Relaxed structures from a DFT study of the aqueous cleavage of the Si-O bond of Si(OSiH3)F2-OSiH3 (a cluster model of SiO2) by HF; 2 further explicit waters

They can include metastable forms and fragments. Learned potentials proposed many of the starting structures.

The reactants' complex (3 F, 11 H, 4 O and 3 Si atoms, singlet), relaxed in B3LYP-D4 in a continuum of water:
21
pbc="F F F"
F 1.589 0.855 -0.728
Si 0.674 -0.118 -1.613
F 1.066 0.276 -3.113
O 1.092 -1.637 -1.399
Si 1.191 -3.032 -0.508
O -0.864 0.239 -1.419
Si -2.307 0.142 -0.607
F 0.008 -0.792 1.238
O 0.116 1.264 2.524
O 0.374 3.204 0.67
H 1.728 -4.067 -1.421
H -0.154 -3.424 -0.039
H 2.117 -2.834 0.626
H -2.274 1.027 0.575
H -3.346 0.608 -1.554
H -2.573 -1.259 -0.219
H 0.075 0.058 1.783
H 0.906 1.302 3.087
H 0.206 2.017 1.877
H -0.483 3.428 0.273
H 0.859 2.743 -0.034

The products' complex (3 F, 11 H, 4 O and 3 Si atoms, singlet), relaxed in B3LYP-D4 in a continuum of water:
21
pbc="F F F"
F -0.425 3.013 -1.5
Si -0.082 1.813 -0.446
F -0.369 2.876 0.85
O -1.287 0.781 0.007
Si -2.355 0.697 1.264
O 0.71 -1.72 -1.095
Si -0.454 -2.581 -0.255
F 0.3 0.805 -1.782
O 1.504 1.578 0.096
O 2.787 -0.569 -0.114
H -1.641 0.587 2.559
H -3.175 -0.517 1.053
H -3.241 1.886 1.287
H 0.011 -3.985 -0.247
H -1.756 -2.458 -0.948
H -0.569 -2.086 1.137
H 2.066 -1.187 -0.494
H 1.724 2.05 0.915
H 0.436 -0.851 -1.478
H 2.312 0.369 -0.036
H 3.503 -0.501 -0.773

An intermediate (3 F, 11 H, 4 O and 3 Si atoms, singlet), relaxed in B3LYP-D4 in a continuum of water:
21
pbc="F F F"
F 1.232 -1.089 -1.304
Si -0.354 -0.536 -1.185
F -0.694 -1.273 -2.607
O -0.525 -1.337 0.289
Si -1.908 -1.681 1.166
O 0.172 1.047 -1.131
Si -0.64 2.494 -1.237
F -1.994 -0.041 -1.117
O 1.681 -1.089 1.694
O 2.314 1.092 0.699
H -1.45 -2.529 2.291
H -2.873 -2.431 0.333
H -2.525 -0.447 1.699
H -1.534 2.692 -0.073
H -1.418 2.566 -2.495
H 0.404 3.545 -1.237
H 2.342 -1.783 1.513
H 1.676 1.155 -0.05
H 0.85 -1.305 1.153
H 2.045 -0.153 1.305
H 3.198 1.101 0.295

An intermediate (3 F, 11 H, 4 O and 3 Si atoms, singlet), relaxed in B3LYP-D4 in a continuum of water:
21
pbc="F F F"
F -0.499 -0.124 1.675
Si 0.62 0.531 0.689
F 1.513 1.086 1.986
O 1.845 -0.359 0.066
Si 3.428 -0.713 0.41
O -0.384 -0.079 -0.745
Si 0.143 -1.178 -1.928
F 0.282 2.04 0.199
O -2.711 0.762 -0.882
O -3.186 1.022 1.745
H 4.241 0.525 0.392
H 3.887 -1.639 -0.648
H 3.528 -1.366 1.736
H 1.258 -0.602 -2.702
H -1.046 -1.348 -2.793
H 0.507 -2.463 -1.302
H -1.387 0.296 -0.823
H -2.741 1.638 -1.3
H -2.99 0.9 0.066
H -2.384 0.567 2.057
H -3.924 0.504 2.102
